Relaxed surfaces of Li3PO4 (Pmn21)

Miller indices refer to the conventional cell with roughly a = 6.1 Å, b = 5.2 Å, c = 4.9 Å. A slab's termination, or an adsorbate's site, needn't be the most stable one. Unless it was free, the lattice is the bulk crystal's, which may come from another functional.

A (110) slab (12 Li, 16 O and 4 P atoms), relaxed in r2SCAN:
32
Lattice="4.8304 0 0 0 8.0137 0 0 0 21.2506" pbc="T T F"
Li 4.775 7.373 7.202
O 2.908 7.63 7.251
Li 2.356 5.839 7.44
O 0.494 5.6 7.58
O 2.943 1.994 8.144
Li 4.783 2.263 8.094
O 0.841 0.62 8.295
P 2.398 0.577 8.339
O 3.247 5.075 8.897
P 4.792 5.102 8.935
O 0.476 3.671 9.228
Li 2.412 3.407 9.312
O 2.833 0.049 9.739
Li 4.828 7.957 9.96
O 0.432 6.054 10.062
Li 2.409 6.208 10.255
Li 4.824 2.885 10.996
O 2.847 3.039 11.188
Li 2.412 1.136 11.29
O 0.418 1.031 11.511
Li 4.827 5.686 11.939
O 2.891 5.422 12.023
P 2.377 3.991 12.315
O 0.832 4.019 12.354
P 4.813 0.502 12.911
O 3.256 0.46 12.955
O 0.527 7.099 13.107
Li 2.368 6.83 13.156
O 2.91 3.494 13.671
Li 4.771 3.255 13.811
O 0.492 1.463 14
Li 2.359 1.72 14.048

A (110) slab with H2O added as an adsorbate (2 H, 24 Li, 33 O and 8 P atoms), relaxed in r2SCAN with the first 32 atoms held:
67
Lattice="4.8304 8.0137 0 -4.8304 8.0137 0 0 0 21.2506" pbc="T T F"
Li -0.056 7.373 5.952
O -1.923 7.63 6.001
O 2.908 7.63 6.001
Li -0.056 15.387 5.952
Li -2.475 5.839 6.19
Li 2.356 5.839 6.19
O 0.494 5.6 6.33
O 0.494 13.614 6.33
Li -0.047 2.263 6.844
Li -0.047 10.277 6.844
O -1.888 10.008 6.894
O 2.943 10.008 6.894
O -3.989 8.633 7.045
O 0.841 8.633 7.045
P -2.433 8.591 7.089
P 2.398 8.591 7.089
O -1.583 5.075 7.647
O -1.583 13.088 7.647
P -0.038 5.102 7.685
P -0.038 13.116 7.685
O 0.476 3.671 7.978
O 0.476 11.685 7.978
Li -2.418 11.421 8.062
Li 2.412 11.421 8.062
O -1.997 8.062 8.489
O 2.833 8.062 8.489
Li -0.003 7.957 8.71
Li -0.003 15.971 8.71
O 0.432 6.054 8.812
O 0.432 14.068 8.812
Li -2.422 6.208 9.005
Li 2.409 6.208 9.005
Li -0.002 2.883 9.741
Li -0.009 10.886 9.75
O -1.989 11.048 9.939
O 2.852 11.049 9.949
Li 2.422 9.146 10.043
Li -2.431 9.131 10.052
O 0.406 1.032 10.257
O 0.44 9.016 10.268
Li -0.014 5.697 10.674
Li 0.006 13.696 10.685
O -1.953 5.432 10.756
O 2.891 5.419 10.774
O 0.825 4.028 11.098
P 2.372 3.989 11.065
O 0.835 12.02 11.114
P 2.379 12.019 11.055
P -0.024 0.496 11.656
O -1.569 8.477 11.696
P -0.02 8.522 11.67
O 3.247 8.49 11.709
O 0.501 15.104 11.844
Li 2.388 6.832 11.916
O 0.525 7.098 11.908
Li -2.478 6.811 12.087
O -1.9 3.528 12.427
O -1.937 11.5 12.422
Li -0.025 3.219 12.543
Li -0.077 11.279 12.576
O 0.5 1.45 12.744
O 0.493 9.491 12.75
Li -2.462 9.709 12.828
Li 2.36 9.747 12.808
H -0.641 6.321 13.268
H -1.611 5.119 13.4
O -1.494 6.053 13.655

A (110) slab with H2O added as an adsorbate (2 H, 24 Li, 33 O and 8 P atoms), relaxed in r2SCAN with the first 32 atoms held:
67
Lattice="4.8304 8.0137 0 -4.8304 8.0137 0 0 0 21.2506" pbc="T T F"
Li -0.056 7.373 5.952
O -1.923 7.63 6.001
O 2.908 7.63 6.001
Li -0.056 15.387 5.952
Li -2.475 5.839 6.19
Li 2.356 5.839 6.19
O 0.494 5.6 6.33
O 0.494 13.614 6.33
Li -0.047 2.263 6.844
Li -0.047 10.277 6.844
O -1.888 10.008 6.894
O 2.943 10.008 6.894
O -3.989 8.633 7.045
O 0.841 8.633 7.045
P -2.433 8.591 7.089
P 2.398 8.591 7.089
O -1.583 5.075 7.647
O -1.583 13.088 7.647
P -0.038 5.102 7.685
P -0.038 13.116 7.685
O 0.476 3.671 7.978
O 0.476 11.685 7.978
Li -2.418 11.421 8.062
Li 2.412 11.421 8.062
O -1.997 8.062 8.489
O 2.833 8.062 8.489
Li -0.003 7.957 8.71
Li -0.003 15.971 8.71
O 0.432 6.054 8.812
O 0.432 14.068 8.812
Li -2.422 6.208 9.005
Li 2.409 6.208 9.005
Li -0.011 2.886 9.743
Li -0.007 10.892 9.743
O 2.846 11.043 9.925
O -1.984 11.052 9.938
Li -2.405 9.148 10.036
Li 2.399 9.155 10.059
O 0.438 1.035 10.276
O 0.411 9.04 10.263
Li -0.007 5.679 10.689
Li -0.006 13.683 10.681
O -1.941 5.407 10.765
O 2.885 5.421 10.774
O 0.831 4.008 11.11
P 2.377 3.988 11.067
O 0.829 12.022 11.091
P 2.375 11.987 11.058
P -0.021 0.483 11.653
O -1.586 8.453 11.69
P -0.027 8.509 11.661
O 3.262 8.479 11.703
Li -2.463 6.808 11.895
Li 2.362 6.84 11.898
O 0.524 7.094 11.856
O 0.522 15.096 11.855
O -1.928 3.476 12.41
O -1.917 11.505 12.42
Li -0.079 3.255 12.558
Li -0.048 11.263 12.557
O 0.506 1.427 12.775
O 0.457 9.468 12.758
Li -2.438 9.727 12.786
Li 2.341 9.715 12.99
H -0.578 1.25 14.121
O 3.419 9.398 14.631
H 3.342 8.66 15.237

A (110) slab with NH3 added as an adsorbate (3 H, 24 Li, 1 N, 32 O and 8 P atoms), relaxed in r2SCAN with the first 32 atoms held:
68
Lattice="4.8304 8.0137 0 -4.8304 8.0137 0 0 0 21.2506" pbc="T T F"
Li -0.056 7.373 5.952
O -1.923 7.63 6.001
O 2.908 7.63 6.001
Li -0.056 15.387 5.952
Li -2.475 5.839 6.19
Li 2.356 5.839 6.19
O 0.494 5.6 6.33
O 0.494 13.614 6.33
Li -0.047 2.263 6.844
Li -0.047 10.277 6.844
O -1.888 10.008 6.894
O 2.943 10.008 6.894
O -3.989 8.633 7.045
O 0.841 8.633 7.045
P -2.433 8.591 7.089
P 2.398 8.591 7.089
O -1.583 5.075 7.647
O -1.583 13.088 7.647
P -0.038 5.102 7.685
P -0.038 13.116 7.685
O 0.476 3.671 7.978
O 0.476 11.685 7.978
Li -2.418 11.421 8.062
Li 2.412 11.421 8.062
O -1.997 8.062 8.489
O 2.833 8.062 8.489
Li -0.003 7.957 8.71
Li -0.003 15.971 8.71
O 0.432 6.054 8.812
O 0.432 14.068 8.812
Li -2.422 6.208 9.005
Li 2.409 6.208 9.005
Li -0.006 2.878 9.741
Li -0.01 10.903 9.772
O 2.855 11.048 9.941
O -1.988 11.057 9.932
Li 2.408 9.148 10.04
Li -2.416 9.16 10.035
O 0.421 1.007 10.279
O 0.423 9.047 10.259
Li -0.006 5.694 10.685
Li -0.008 13.684 10.687
O -1.941 5.425 10.764
O 2.886 5.425 10.772
O 0.82 4.024 11.078
P 2.367 3.992 11.06
O 0.841 12.026 11.112
P 2.381 12.006 11.061
P -0.021 0.495 11.682
O -1.582 8.487 11.689
P -0.024 8.534 11.661
O 3.254 8.471 11.723
Li 2.346 6.831 11.898
Li -2.454 6.854 11.857
O 0.512 7.112 11.862
O 0.518 15.098 11.895
O -1.892 3.508 12.418
O -1.959 11.509 12.42
Li -0.032 3.25 12.546
Li -0.068 11.373 12.723
O 0.498 1.454 12.766
O 0.473 9.495 12.751
Li -2.456 9.741 12.797
Li 2.331 9.753 12.782
H 0.485 13.666 13.6
H 1.676 12.591 13.911
N 0.688 12.781 14.064
H 0.542 12.915 15.056

A (110) slab with NH3 added as an adsorbate (3 H, 24 Li, 1 N, 32 O and 8 P atoms), relaxed in r2SCAN with the first 32 atoms held:
68
Lattice="4.8304 8.0137 0 -4.8304 8.0137 0 0 0 21.2506" pbc="T T F"
Li -0.056 7.373 5.952
O -1.923 7.63 6.001
O 2.908 7.63 6.001
Li -0.056 15.387 5.952
Li -2.475 5.839 6.19
Li 2.356 5.839 6.19
O 0.494 5.6 6.33
O 0.494 13.614 6.33
Li -0.047 2.263 6.844
Li -0.047 10.277 6.844
O -1.888 10.008 6.894
O 2.943 10.008 6.894
O -3.989 8.633 7.045
O 0.841 8.633 7.045
P -2.433 8.591 7.089
P 2.398 8.591 7.089
O -1.583 5.075 7.647
O -1.583 13.088 7.647
P -0.038 5.102 7.685
P -0.038 13.116 7.685
O 0.476 3.671 7.978
O 0.476 11.685 7.978
Li -2.418 11.421 8.062
Li 2.412 11.421 8.062
O -1.997 8.062 8.489
O 2.833 8.062 8.489
Li -0.003 7.957 8.71
Li -0.003 15.971 8.71
O 0.432 6.054 8.812
O 0.432 14.068 8.812
Li -2.422 6.208 9.005
Li 2.409 6.208 9.005
Li -0.006 2.886 9.737
Li -0.008 10.891 9.745
O -1.989 11.045 9.939
O 2.852 11.057 9.944
Li -2.433 9.13 10.042
Li 2.42 9.154 10.035
O 0.407 1.035 10.258
O 0.441 9.037 10.265
Li -0.02 5.695 10.687
Li 0.008 13.693 10.684
O -1.949 5.428 10.786
O 2.893 5.415 10.768
O 0.826 4.024 11.095
P 2.371 3.988 11.061
O 0.832 12.019 11.111
P 2.377 12.011 11.066
P -0.027 0.493 11.654
O -1.573 8.472 11.672
P -0.023 8.515 11.657
O 3.245 8.486 11.7
O 0.496 15.102 11.842
Li 2.382 6.834 11.885
O 0.535 7.1 11.877
Li -2.478 6.81 12.095
O -1.916 3.488 12.426
O -1.938 11.501 12.421
Li -0.048 3.214 12.524
Li -0.082 11.262 12.551
O 0.495 1.445 12.748
O 0.473 9.475 12.758
Li -2.468 9.709 12.782
Li 2.339 9.73 12.779
H -1.745 5.124 13.717
H -0.686 6.379 13.653
N -1.648 6.127 13.863
H -1.831 6.334 14.835

A (110) slab (24 Li, 32 O and 8 P atoms), relaxed in HSE06+D4 with the first 32 atoms held:
64
Lattice="4.8304 8.0137 0 -4.8304 8.0137 0 0 0 21.2506" pbc="T T F"
Li -0.056 7.373 5.952
O -1.923 7.63 6.001
O 2.908 7.63 6.001
Li -0.056 15.387 5.952
Li -2.475 5.839 6.19
Li 2.356 5.839 6.19
O 0.494 5.6 6.33
O 0.494 13.614 6.33
Li -0.047 2.263 6.844
Li -0.047 10.277 6.844
O -1.888 10.008 6.894
O 2.943 10.008 6.894
O -3.989 8.633 7.045
O 0.841 8.633 7.045
P -2.433 8.591 7.089
P 2.398 8.591 7.089
O -1.583 5.075 7.647
O -1.583 13.088 7.647
P -0.038 5.102 7.685
P -0.038 13.116 7.685
O 0.476 3.671 7.978
O 0.476 11.685 7.978
Li -2.418 11.421 8.062
Li 2.412 11.421 8.062
O -1.997 8.062 8.489
O 2.833 8.062 8.489
Li -0.003 7.957 8.71
Li -0.003 15.971 8.71
O 0.432 6.054 8.812
O 0.432 14.068 8.812
Li -2.422 6.208 9.005
Li 2.409 6.208 9.005
Li -0.007 2.888 9.739
Li -0.007 10.901 9.739
O -1.982 11.056 9.929
O 2.848 11.056 9.929
Li -2.418 9.155 10.028
Li 2.412 9.155 10.028
O 0.418 1.035 10.246
O 0.418 9.049 10.246
Li -0.003 5.684 10.682
Li -0.003 13.697 10.682
O -1.938 5.42 10.763
O 2.892 5.42 10.763
O 0.838 4.019 11.091
P 2.379 3.992 11.052
O 0.838 12.033 11.091
P 2.379 12.006 11.052
P -0.015 0.505 11.64
P -0.015 8.518 11.64
O -1.568 8.475 11.685
O 3.262 8.475 11.685
O 0.531 7.106 11.834
O 0.531 15.119 11.834
Li -2.463 6.836 11.879
Li 2.367 6.836 11.879
O -1.92 3.492 12.403
O -1.92 11.506 12.403
Li -0.062 3.249 12.535
Li -0.062 11.263 12.535
O 0.494 1.463 12.726
O 0.494 9.477 12.726
Li -2.473 9.735 12.769
Li 2.358 9.735 12.769

A (110) slab with H2O added as an adsorbate (2 H, 24 Li, 33 O and 8 P atoms), relaxed in HSE06+D4 with the first 32 atoms held:
67
Lattice="4.8304 8.0137 0 -4.8304 8.0137 0 0 0 21.2506" pbc="T T F"
Li -0.056 7.373 5.952
O -1.923 7.63 6.001
O 2.908 7.63 6.001
Li -0.056 15.387 5.952
Li -2.475 5.839 6.19
Li 2.356 5.839 6.19
O 0.494 5.6 6.33
O 0.494 13.614 6.33
Li -0.047 2.263 6.844
Li -0.047 10.277 6.844
O -1.888 10.008 6.894
O 2.943 10.008 6.894
O -3.989 8.633 7.045
O 0.841 8.633 7.045
P -2.433 8.591 7.089
P 2.398 8.591 7.089
O -1.583 5.075 7.647
O -1.583 13.088 7.647
P -0.038 5.102 7.685
P -0.038 13.116 7.685
O 0.476 3.671 7.978
O 0.476 11.685 7.978
Li -2.418 11.421 8.062
Li 2.412 11.421 8.062
O -1.997 8.062 8.489
O 2.833 8.062 8.489
Li -0.003 7.957 8.71
Li -0.003 15.971 8.71
O 0.432 6.054 8.812
O 0.432 14.068 8.812
Li -2.422 6.208 9.005
Li 2.409 6.208 9.005
Li -0.003 2.885 9.734
Li -0.009 10.889 9.743
O -1.986 11.052 9.929
O 2.854 11.05 9.938
Li -2.432 9.138 10.038
Li 2.422 9.151 10.03
O 0.407 1.037 10.24
O 0.442 9.021 10.251
O -1.95 5.429 10.742
Li -0.014 5.695 10.665
Li 0.006 13.694 10.678
O 2.892 5.417 10.763
P 2.375 3.99 11.05
P 2.382 12.019 11.039
O 0.832 4.029 11.082
O 0.842 12.021 11.098
P -0.021 0.498 11.634
P -0.018 8.525 11.648
O -1.564 8.482 11.673
O 3.253 8.49 11.688
O 0.505 15.11 11.82
Li 2.385 6.84 11.885
O 0.525 7.104 11.885
Li -2.477 6.817 12.062
O -1.898 3.53 12.408
O -1.936 11.501 12.403
Li -0.028 3.213 12.513
Li -0.079 11.274 12.547
O 0.502 1.451 12.719
O 0.495 9.492 12.724
Li -2.464 9.713 12.794
Li 2.359 9.75 12.773
H -0.64 6.32 13.244
H -1.611 5.121 13.378
O -1.494 6.054 13.623

A (110) slab with NH3 added as an adsorbate (3 H, 24 Li, 1 N, 32 O and 8 P atoms), relaxed in HSE06+D4 with the first 32 atoms held:
68
Lattice="4.8304 8.0137 0 -4.8304 8.0137 0 0 0 21.2506" pbc="T T F"
Li -0.056 7.373 5.952
O -1.923 7.63 6.001
O 2.908 7.63 6.001
Li -0.056 15.387 5.952
Li -2.475 5.839 6.19
Li 2.356 5.839 6.19
O 0.494 5.6 6.33
O 0.494 13.614 6.33
Li -0.047 2.263 6.844
Li -0.047 10.277 6.844
O -1.888 10.008 6.894
O 2.943 10.008 6.894
O -3.989 8.633 7.045
O 0.841 8.633 7.045
P -2.433 8.591 7.089
P 2.398 8.591 7.089
O -1.583 5.075 7.647
O -1.583 13.088 7.647
P -0.038 5.102 7.685
P -0.038 13.116 7.685
O 0.476 3.671 7.978
O 0.476 11.685 7.978
Li -2.418 11.421 8.062
Li 2.412 11.421 8.062
O -1.997 8.062 8.489
O 2.833 8.062 8.489
Li -0.003 7.957 8.71
Li -0.003 15.971 8.71
O 0.432 6.054 8.812
O 0.432 14.068 8.812
Li -2.422 6.208 9.005
Li 2.409 6.208 9.005
Li -0.006 2.88 9.733
Li -0.011 10.904 9.764
O -1.986 11.059 9.922
O 2.858 11.051 9.93
Li -2.415 9.166 10.022
Li 2.408 9.154 10.027
O 0.424 9.052 10.242
O 0.423 1.01 10.263
Li -0.006 5.692 10.678
Li -0.008 13.682 10.678
O -1.939 5.424 10.75
O 2.888 5.422 10.76
P 2.369 3.993 11.044
P 2.382 12.007 11.044
O 0.825 4.024 11.062
O 0.847 12.026 11.092
P -0.021 8.537 11.639
P -0.018 0.496 11.66
O -1.576 8.488 11.667
O 3.26 8.471 11.701
Li -2.453 6.861 11.825
O 0.516 7.118 11.838
Li 2.346 6.838 11.867
O 0.522 15.103 11.872
O -1.894 3.509 12.398
O -1.959 11.508 12.4
Li -0.037 3.244 12.515
O 0.499 1.454 12.741
O 0.476 9.496 12.725
Li 2.33 9.755 12.747
Li -0.07 11.373 12.697
Li -2.459 9.743 12.763
H 0.494 13.665 13.569
H 1.668 12.575 13.887
N 0.683 12.776 14.027
H 0.521 12.898 15.016

A (110) slab with NH3 added as an adsorbate (3 H, 24 Li, 1 N, 32 O and 8 P atoms), relaxed in HSE06+D4 with the first 32 atoms held:
68
Lattice="4.8304 8.0137 0 -4.8304 8.0137 0 0 0 21.2506" pbc="T T F"
Li -0.056 7.373 5.952
O -1.923 7.63 6.001
O 2.908 7.63 6.001
Li -0.056 15.387 5.952
Li -2.475 5.839 6.19
Li 2.356 5.839 6.19
O 0.494 5.6 6.33
O 0.494 13.614 6.33
Li -0.047 2.263 6.844
Li -0.047 10.277 6.844
O -1.888 10.008 6.894
O 2.943 10.008 6.894
O -3.989 8.633 7.045
O 0.841 8.633 7.045
P -2.433 8.591 7.089
P 2.398 8.591 7.089
O -1.583 5.075 7.647
O -1.583 13.088 7.647
P -0.038 5.102 7.685
P -0.038 13.116 7.685
O 0.476 3.671 7.978
O 0.476 11.685 7.978
Li -2.418 11.421 8.062
Li 2.412 11.421 8.062
O -1.997 8.062 8.489
O 2.833 8.062 8.489
Li -0.003 7.957 8.71
Li -0.003 15.971 8.71
O 0.432 6.054 8.812
O 0.432 14.068 8.812
Li -2.422 6.208 9.005
Li 2.409 6.208 9.005
Li -0.008 2.888 9.729
Li -0.01 10.893 9.737
O -1.987 11.048 9.929
O 2.853 11.058 9.933
Li -2.433 9.136 10.029
Li 2.419 9.159 10.022
O 0.408 1.039 10.241
O 0.442 9.041 10.247
Li -0.021 5.693 10.679
Li 0.008 13.691 10.677
O -1.948 5.424 10.772
O 2.894 5.413 10.757
P 2.373 3.989 11.046
P 2.379 12.011 11.049
O 0.831 4.025 11.08
O 0.837 12.02 11.095
P -0.024 0.496 11.632
P -0.021 8.519 11.634
O -1.567 8.475 11.651
O 3.251 8.487 11.679
O 0.499 15.108 11.819
Li 2.381 6.841 11.854
O 0.537 7.108 11.854
Li -2.477 6.815 12.069
O -1.916 3.488 12.406
O -1.938 11.502 12.402
Li -0.052 3.208 12.494
Li -0.084 11.257 12.522
O 0.497 1.446 12.723
O 0.475 9.477 12.732
Li -2.47 9.712 12.75
Li 2.338 9.732 12.746
H -0.682 6.371 13.615
H -1.745 5.121 13.682
N -1.644 6.123 13.821
H -1.836 6.342 14.786
